Relaxed point defects in B4C (Cm)

Each is one defect in a periodic cell, named by the atoms that it adds and removes. Nearby atoms may have rearranged, and its site needn't be the most stable one. Unless it was free, the lattice is the bulk crystal's, which may come from another functional.

One interstitial Pd atom (B96C24Pd, charge +2), loosely relaxed in r2SCAN:
121
Lattice="-4.8624 0 8.8414 -8.7529 -5.5945 -0.0006 8.7529 -5.5945 0.0006" pbc="T T T"
B 0.88 -9.757 0.513
B -3.497 -6.971 0.509
B 0.886 -7.049 0.516
B 5.17 -6.952 0.517
B -3.585 -4.261 0.511
B 0.893 -4.175 0.517
B 5.258 -4.244 0.511
B 0.897 -1.439 0.515
B -1.984 -9.303 1.325
B -1.984 -7.506 1.323
B -6.347 -6.499 1.333
B 2.37 -6.512 1.332
B -6.384 -4.699 1.326
B 2.404 -4.709 1.335
B -2.074 -3.814 1.256
B -2.07 -1.811 1.271
B -0.56 -10.273 1.417
B -4.933 -7.494 1.421
B 3.756 -7.495 1.412
B -0.558 -6.532 1.423
B -0.6 -4.765 1.375
B -4.997 -3.717 1.413
B 3.822 -3.718 1.425
B -0.59 -0.859 1.385
B 0.95 -9.765 2.264
B -7.714 -7.009 2.299
B -3.419 -6.981 2.254
B 0.952 -7.037 2.267
B 5.251 -6.969 2.261
B -3.503 -4.246 2.259
B 1.043 -4.188 2.309
B 5.337 -4.232 2.256
Pd -0.706 -2.824 2.487
B -2.534 -8.403 2.771
B -6.921 -5.577 2.788
B 1.83 -5.627 2.791
B -4.313 -8.403 2.884
B -8.718 -5.587 2.887
B 0.035 -5.618 2.893
B -4.442 -2.81 2.892
B -2.738 -2.807 2.922
C 1.085 -8.403 3.087
C -3.305 -5.62 3.084
C 5.446 -5.595 3.089
C 1.198 -2.789 3.161
B -4.646 -5.588 3.544
B 4.104 -5.624 3.548
B -0.259 -8.402 3.556
C -1.597 -8.404 4.07
C -5.975 -5.591 4.08
C 2.774 -5.623 4.082
C -1.847 -2.821 4.204
B -6.631 -8.406 4.405
C -4.982 -8.401 4.399
C -9.468 -5.594 4.358
B -2.449 -5.62 4.408
C -0.717 -5.608 4.364
B 6.308 -5.599 4.407
B -6.822 -2.811 4.418
C -5.107 -2.811 4.398
B 0.37 -2.732 4.636
B -1.558 -9.766 4.925
B -1.555 -7.042 4.924
B 2.811 -6.978 4.948
B -5.862 -6.929 4.941
B 2.877 -4.287 4.942
B -5.94 -4.238 4.947
B -1.629 -4.173 4.949
B -1.628 -1.466 4.95
B -8.859 -6.556 5.67
B -0.04 -6.497 5.735
B -8.79 -4.722 5.728
B -0.108 -4.674 5.685
B -4.401 -9.315 5.767
B -7.317 -7.5 5.831
B -4.394 -7.501 5.769
B 1.365 -7.493 5.843
B -7.387 -3.721 5.843
B -4.441 -3.715 5.774
B 1.41 -3.702 5.822
B -4.439 -1.913 5.771
B -2.988 -10.293 5.851
B -2.987 -6.52 5.854
B -3.03 -4.72 5.866
B -3.027 -0.905 5.868
B -5.833 -6.962 6.697
B -1.461 -7.025 6.672
B 2.877 -6.986 6.696
B -10.214 -4.193 6.674
B -5.876 -4.228 6.695
B -1.508 -4.187 6.698
B 2.909 -4.249 6.696
B -1.511 -1.437 6.698
B -4.987 -8.403 7.215
B -9.345 -5.635 7.191
B -0.591 -5.586 7.19
B -4.999 -2.81 7.219
B -6.775 -8.404 7.329
B -11.147 -5.601 7.321
B -2.396 -5.614 7.322
B -6.81 -2.81 7.321
C -1.352 -8.403 7.483
C -5.733 -5.609 7.514
C 3.012 -5.604 7.511
C -1.357 -2.811 7.506
B -2.693 -8.4 7.975
B -7.063 -5.571 8.038
B 1.684 -5.641 8.038
B -2.702 -2.811 7.984
C -4.033 -8.401 8.488
C -8.423 -5.613 8.485
C 0.326 -5.601 8.49
C -4.036 -2.807 8.502
C -7.506 -8.402 8.8
B -0.523 -8.404 8.824
C -11.869 -5.598 8.804
B -4.836 -5.615 8.817
C -3.114 -5.61 8.807
C -7.548 -2.811 8.805
B -0.486 -2.811 8.831
B -4.841 -0.005 8.816

One interstitial Pd atom (B96C24Pd, charge +4), loosely relaxed in r2SCAN:
121
Lattice="-4.8624 0 8.8414 -8.7529 -5.5945 -0.0006 8.7529 -5.5945 0.0006" pbc="T T T"
B 0.877 -9.763 0.511
B 0.893 -7.056 0.509
B -3.502 -6.97 0.511
B 5.147 -6.907 0.509
B -3.601 -4.29 0.498
B 0.929 -4.175 0.5
B 5.26 -4.231 0.511
B 0.896 -1.443 0.51
B -1.986 -9.297 1.326
B -1.993 -7.509 1.325
B -6.354 -6.51 1.34
B 2.362 -6.488 1.313
B -6.397 -4.722 1.317
B 2.428 -4.709 1.336
B -2.227 -3.657 1.286
B -2.124 -1.823 1.304
B -0.569 -10.271 1.415
B -4.937 -7.498 1.429
B 3.755 -7.504 1.426
B -0.561 -6.538 1.423
B -0.444 -4.831 1.439
B -5.012 -3.714 1.426
B 3.831 -3.707 1.432
B -0.571 -0.842 1.401
B 0.945 -9.769 2.267
B 0.963 -7.062 2.273
B -7.752 -7.007 2.316
B -3.421 -6.974 2.257
B 5.231 -6.949 2.275
B -3.529 -4.244 2.267
B 1.05 -4.21 2.321
B 5.34 -4.225 2.257
Pd -0.65 -2.925 2.298
B -2.53 -8.398 2.778
B -6.923 -5.586 2.803
B 1.858 -5.637 2.815
B -4.311 -8.399 2.893
B 0.065 -5.658 2.929
B -8.722 -5.583 2.9
B -4.469 -2.797 2.908
B -2.733 -2.783 2.875
C 1.085 -8.413 3.082
C -3.306 -5.606 3.081
C 5.446 -5.585 3.088
C 1.133 -2.791 3.237
B -0.258 -8.416 3.567
B -4.645 -5.603 3.565
B 4.116 -5.6 3.58
C -1.595 -8.404 4.074
C -5.98 -5.595 4.087
C 2.782 -5.619 4.098
C -1.779 -2.821 4.123
B -6.631 -8.403 4.42
C -4.981 -8.398 4.405
C -9.466 -5.595 4.357
B -2.442 -5.618 4.396
C -0.705 -5.62 4.367
B 6.312 -5.596 4.399
B -6.828 -2.813 4.422
C -5.116 -2.809 4.404
B 0.346 -2.794 4.726
B -1.56 -9.767 4.926
B -1.552 -7.043 4.923
B -5.866 -6.929 4.95
B -1.6 -4.168 4.914
B -1.588 -1.459 4.908
B 2.809 -6.978 4.955
B 2.883 -4.281 4.952
B -5.943 -4.241 4.951
B -8.848 -6.563 5.679
B -0.034 -6.491 5.735
B -8.791 -4.726 5.728
B -0.1 -4.655 5.681
B -2.988 -10.304 5.846
B -4.393 -9.314 5.769
B -4.388 -7.498 5.771
B 1.363 -7.49 5.843
B -2.984 -6.508 5.846
B -3.021 -4.699 5.845
B -7.391 -3.723 5.845
B -4.442 -3.714 5.771
B -4.44 -1.916 5.768
B -3.017 -0.929 5.843
B -7.314 -7.501 5.853
B 1.433 -3.7 5.851
B -5.828 -6.964 6.71
B -1.457 -7.015 6.668
B 2.878 -6.985 6.698
B -10.218 -4.201 6.671
B -5.878 -4.226 6.697
B -1.506 -4.172 6.685
B 2.92 -4.248 6.707
B -1.508 -1.447 6.682
B -4.979 -8.403 7.222
B -9.357 -5.642 7.186
B -0.595 -5.569 7.185
B -5 -2.81 7.22
B -6.762 -8.402 7.348
B -11.152 -5.617 7.312
B -2.393 -5.602 7.304
B -6.812 -2.804 7.315
C -1.362 -8.401 7.472
C -5.737 -5.6 7.523
C 3.011 -5.609 7.515
C -1.35 -2.81 7.501
B -2.704 -8.409 7.96
B -7.084 -5.586 7.995
B 1.673 -5.623 8.012
B -2.698 -2.799 7.968
C -4.033 -8.407 8.496
C -8.433 -5.623 8.477
C 0.32 -5.58 8.485
C -4.031 -2.809 8.501
C -7.505 -8.398 8.806
B -0.538 -8.398 8.803
C -11.876 -5.61 8.801
B -4.834 -5.619 8.813
C -3.104 -5.609 8.794
C -7.591 -2.796 8.779
B -0.489 -2.806 8.83
B -4.85 -0.005 8.816

One interstitial Pd atom (B96C24Pd), loosely relaxed in r2SCAN:
121
Lattice="-4.8624 0 8.8414 -8.7529 -5.5945 -0.0006 8.7529 -5.5945 0.0006" pbc="T T T"
B 0.856 -9.728 0.509
B 0.861 -7.054 0.509
B 5.253 -6.955 0.513
B -3.424 -6.94 0.478
B -3.497 -4.235 0.514
B 0.813 -4.18 0.49
B 5.333 -4.248 0.477
B 0.814 -1.413 0.491
B -1.953 -9.281 1.33
B -1.954 -7.502 1.328
B -6.297 -6.3 1.305
B 2.457 -4.89 1.305
B -6.396 -4.605 1.347
B -2 -3.699 1.34
B -2.001 -1.897 1.337
B -0.568 -10.26 1.416
B 3.811 -7.498 1.421
B -4.798 -7.222 1.392
B 2.357 -6.585 1.35
B -0.568 -6.522 1.416
B -0.592 -4.705 1.423
B 3.958 -3.966 1.392
B -4.941 -3.69 1.424
B -0.593 -0.887 1.427
Pd 2.334 -2.799 1.497
B 0.918 -9.738 2.266
B -7.89 -6.958 2.315
B 0.919 -7.044 2.266
B 5.319 -6.965 2.264
B -3.366 -6.948 2.272
B -3.432 -4.222 2.265
B 0.862 -4.229 2.315
B 5.389 -4.242 2.272
B -2.522 -8.391 2.781
B 1.793 -5.636 2.786
B -6.959 -5.55 2.785
B -2.575 -2.795 2.785
B -4.304 -8.392 2.868
B -8.753 -5.56 2.906
B -0.001 -5.629 2.905
B -4.356 -2.796 2.889
C 1.062 -8.391 3.101
C -3.269 -5.585 3.106
C 5.485 -5.603 3.108
C 0.997 -2.798 3.201
B -4.634 -5.607 3.524
B 4.118 -5.581 3.523
B -0.27 -8.393 3.592
B -0.338 -2.797 3.63
C -5.976 -5.589 4.048
C 2.777 -5.598 4.048
C -1.605 -8.392 4.09
C -1.674 -2.796 4.097
B -6.809 -8.391 4.449
C -5.058 -8.389 4.37
B 1.949 -8.392 4.403
C -9.457 -5.583 4.396
B -2.421 -5.586 4.429
C -0.703 -5.603 4.396
C -5.075 -2.797 4.373
B -2.422 -0.009 4.43
B -1.561 -9.751 4.946
B -5.924 -6.95 4.922
B -1.558 -7.031 4.944
B 2.825 -6.954 4.92
B -5.927 -4.234 4.92
B 2.829 -4.237 4.92
B -1.566 -4.154 4.959
B -1.564 -1.44 4.959
B -4.413 -9.294 5.74
B -4.412 -7.493 5.739
B -4.424 -3.699 5.745
B -4.423 -1.9 5.742
B -2.997 -10.28 5.845
B 1.375 -7.479 5.83
B -8.802 -6.501 5.764
B -2.996 -6.502 5.845
B -0.05 -6.495 5.754
B -8.803 -4.697 5.752
B -0.048 -4.692 5.764
B -7.379 -3.707 5.833
B -7.365 -7.478 5.856
B -3.002 -4.685 5.857
B 1.387 -3.707 5.857
B -3.003 -0.907 5.861
B -1.483 -9.764 6.689
B -5.844 -6.968 6.669
B -1.483 -7.019 6.687
B 2.892 -6.966 6.665
B -5.862 -4.221 6.665
B -1.485 -4.166 6.706
B 2.909 -4.221 6.667
B -1.484 -1.429 6.705
B -4.971 -8.392 7.179
B -9.36 -5.592 7.203
B -0.607 -5.597 7.204
B -5.006 -2.796 7.162
B -6.745 -8.392 7.309
B -11.161 -5.585 7.318
B -2.408 -5.605 7.318
B -6.788 -2.796 7.301
C -1.351 -8.391 7.514
C -5.71 -5.6 7.49
C 3.045 -5.588 7.489
C -1.34 -2.797 7.527
B -7.056 -5.569 7.942
B 1.699 -5.622 7.942
B -2.697 -8.389 7.977
B -2.657 -2.796 8.155
C -4.094 -2.794 8.429
C -4.041 -8.39 8.473
C -8.381 -5.57 8.468
C 0.374 -5.618 8.468
B -4.873 -11.168 8.823
B -9.163 -8.394 8.817
C -7.447 -8.39 8.79
C -11.899 -5.561 8.799
B -4.871 -5.617 8.823
C -3.144 -5.625 8.8
B -9.231 -2.799 8.829
C -7.503 -2.797 8.805

One interstitial Pd atom (B96C24Pd, charge +1, atomic moments summing to 0.8 μB), loosely relaxed in r2SCAN:
121
Lattice="-4.8624 0 8.8414 -8.7529 -5.5945 -0.0006 8.7529 -5.5945 0.0006" pbc="T T T"
B 0.859 -9.726 0.509
B 0.862 -7.055 0.508
B 5.256 -6.955 0.515
B -3.423 -6.942 0.468
B 5.334 -4.25 0.469
B -3.495 -4.233 0.513
B 0.826 -4.191 0.487
B 0.831 -1.404 0.486
B -1.955 -9.278 1.328
B -1.956 -7.507 1.325
B -6.328 -6.298 1.309
B 2.408 -4.888 1.308
B -1.996 -3.699 1.337
B -1.995 -1.897 1.337
B -0.568 -10.256 1.415
B 3.818 -7.498 1.427
B -4.8 -7.153 1.38
B 2.365 -6.589 1.36
B -0.568 -6.526 1.417
B -0.59 -4.706 1.419
B -6.39 -4.598 1.359
B 3.96 -4.033 1.382
B -4.935 -3.688 1.428
B -0.586 -0.888 1.42
Pd 2.441 -2.801 1.601
B -3.361 -9.834 2.272
B 0.916 -9.734 2.272
B 0.918 -7.048 2.271
B 5.326 -6.966 2.268
B -7.88 -6.945 2.306
B -3.365 -6.948 2.272
B -3.425 -4.222 2.266
B 0.869 -4.244 2.303
B -2.526 -8.39 2.78
B 1.789 -5.646 2.799
B -6.962 -5.541 2.799
B -2.565 -2.797 2.785
B -4.3 -8.391 2.893
B -8.756 -5.553 2.907
B -0.005 -5.635 2.907
B -4.349 -2.798 2.896
C 1.061 -8.391 3.11
C -3.274 -5.584 3.104
C 5.477 -5.604 3.107
C 1.024 -2.792 3.158
B -4.633 -5.595 3.548
B -0.272 -8.393 3.602
B 4.119 -5.597 3.555
B -0.331 -2.801 3.566
C -1.61 -8.392 4.089
C -5.978 -5.587 4.056
C 2.772 -5.6 4.056
C -1.647 -2.796 4.093
B -6.816 -8.393 4.446
C -5.057 -8.39 4.38
B -11.177 -5.598 4.427
C -9.459 -5.58 4.394
B -2.426 -5.592 4.427
C -0.709 -5.606 4.394
B -6.801 -2.797 4.41
C -5.071 -2.795 4.38
B -1.564 -9.748 4.947
B -5.931 -6.95 4.924
B -1.562 -7.035 4.946
B 2.824 -6.955 4.931
B -5.925 -4.232 4.928
B -1.562 -4.16 4.949
B 2.824 -4.239 4.924
B -1.558 -1.435 4.948
B -4.418 -9.294 5.745
B -4.418 -7.492 5.743
B -4.422 -3.698 5.749
B -4.422 -1.898 5.748
B -3.001 -10.279 5.848
B 1.376 -7.482 5.84
B -8.801 -6.492 5.758
B -3 -6.504 5.85
B -0.05 -6.499 5.754
B -8.803 -4.691 5.754
B -0.048 -4.698 5.755
B -7.376 -3.706 5.84
B -7.376 -7.478 5.851
B -3.003 -4.687 5.853
B 1.378 -3.711 5.854
B -3.002 -0.906 5.854
B -1.485 -9.762 6.69
B -5.853 -6.968 6.668
B -1.483 -7.021 6.689
B 2.895 -6.966 6.676
B -5.857 -4.223 6.673
B -1.482 -4.174 6.692
B 2.903 -4.219 6.67
B -1.48 -1.42 6.691
B -4.98 -8.39 7.184
B -9.361 -5.589 7.203
B -0.607 -5.598 7.202
B -5 -2.797 7.178
B -6.76 -8.391 7.307
B -11.161 -5.585 7.316
B -2.407 -5.605 7.317
B -6.784 -2.799 7.311
C -1.349 -8.391 7.517
C -5.713 -5.603 7.49
C 3.043 -5.586 7.491
C -1.338 -2.796 7.508
B -7.059 -5.565 7.938
B 1.696 -5.625 7.938
B -2.697 -8.391 7.969
B -2.689 -2.796 7.991
C -4.041 -8.392 8.472
C -8.383 -5.567 8.467
C 0.371 -5.621 8.465
C -4.062 -2.795 8.462
B -4.876 -11.159 8.821
B -9.221 -8.394 8.829
C -7.462 -8.391 8.796
C -11.905 -5.565 8.794
B -4.879 -5.625 8.82
C -3.158 -5.622 8.79
B -9.229 -2.797 8.83
C -7.501 -2.795 8.809

One interstitial Pd atom (B96C24Pd, charge +3, atomic moments summing to 0.8 μB), loosely relaxed in r2SCAN:
121
Lattice="-4.8624 0 8.8414 -8.7529 -5.5945 -0.0006 8.7529 -5.5945 0.0006" pbc="T T T"
B 0.881 -9.759 0.511
B -3.501 -6.972 0.511
B 0.886 -7.049 0.511
B 5.163 -6.931 0.514
B -3.588 -4.279 0.507
B 0.903 -4.175 0.509
B 5.256 -4.239 0.512
B 0.9 -1.441 0.51
B -1.989 -9.301 1.327
B -1.99 -7.509 1.325
B -6.348 -6.505 1.337
B 2.365 -6.503 1.322
B -6.388 -4.711 1.321
B 2.409 -4.709 1.336
B -2.123 -3.767 1.272
B -2.109 -1.829 1.28
B -0.565 -10.271 1.415
B -4.935 -7.497 1.425
B 3.756 -7.499 1.422
B -0.565 -6.533 1.419
B -0.558 -4.783 1.393
B -4.998 -3.714 1.424
B 3.821 -3.714 1.428
B -0.573 -0.841 1.39
B 0.95 -9.763 2.266
B -7.724 -7.007 2.311
B -3.421 -6.98 2.257
B 0.951 -7.045 2.266
B 5.245 -6.965 2.27
B -3.507 -4.246 2.267
B 1.034 -4.202 2.314
B 5.335 -4.231 2.257
Pd -0.663 -2.833 2.378
B -2.536 -8.403 2.776
B -6.919 -5.58 2.798
B 1.837 -5.631 2.8
B -4.317 -8.403 2.89
B -8.716 -5.582 2.898
B 0.041 -5.633 2.903
B -4.445 -2.807 2.903
B -2.716 -2.803 2.895
C 1.084 -8.404 3.083
C -3.306 -5.615 3.084
C 5.446 -5.595 3.089
C 1.161 -2.799 3.206
B -0.259 -8.405 3.561
B -4.645 -5.599 3.56
B 4.107 -5.611 3.563
C -1.597 -8.404 4.071
C -5.977 -5.594 4.086
C 2.774 -5.618 4.087
C -1.77 -2.817 4.163
B -6.642 -8.405 4.42
C -4.986 -8.401 4.403
C -9.464 -5.592 4.361
B -2.444 -5.62 4.402
C -0.711 -5.617 4.364
B 6.31 -5.598 4.403
B -6.824 -2.81 4.417
C -5.108 -2.809 4.401
B 0.321 -2.789 4.687
B -1.559 -9.765 4.926
B -1.554 -7.044 4.924
B 2.81 -6.975 4.95
B -5.872 -6.932 4.946
B 2.877 -4.281 4.947
B -5.94 -4.238 4.948
B -1.603 -4.175 4.932
B -1.598 -1.454 4.932
B -8.85 -6.55 5.685
B -0.036 -6.496 5.735
B -8.789 -4.72 5.732
B -0.1 -4.67 5.686
B -2.989 -10.298 5.848
B -4.399 -9.314 5.769
B -7.325 -7.504 5.842
B -4.396 -7.499 5.769
B 1.366 -7.492 5.841
B -2.987 -6.513 5.85
B -7.387 -3.72 5.842
B -4.439 -3.712 5.77
B 1.42 -3.701 5.841
B -4.439 -1.912 5.767
B -3.023 -4.706 5.852
B -3.019 -0.919 5.854
B -5.835 -6.965 6.704
B -1.459 -7.02 6.671
B 2.878 -6.985 6.695
B -10.217 -4.194 6.673
B -5.875 -4.226 6.694
B -1.505 -4.18 6.691
B 2.914 -4.249 6.703
B -1.508 -1.439 6.691
B -4.985 -8.403 7.219
B -9.352 -5.634 7.191
B -0.594 -5.579 7.189
B -4.998 -2.809 7.217
B -6.771 -8.404 7.34
B -11.149 -5.608 7.316
B -2.397 -5.606 7.312
B -6.809 -2.809 7.316
C -1.357 -8.4 7.481
C -5.738 -5.604 7.514
C 3.013 -5.607 7.514
C -1.352 -2.81 7.502
B -2.699 -8.402 7.97
B -7.077 -5.583 8.012
B 1.677 -5.631 8.021
B -2.698 -2.807 7.975
C -4.034 -8.402 8.492
C -8.429 -5.619 8.484
C 0.323 -5.592 8.487
C -4.032 -2.807 8.499
C -7.506 -8.402 8.805
B -0.524 -8.402 8.815
C -11.869 -5.603 8.802
B -4.84 -5.615 8.813
C -3.114 -5.608 8.8
C -7.565 -2.809 8.79
B -0.488 -2.809 8.83
B -4.842 -0.004 8.814
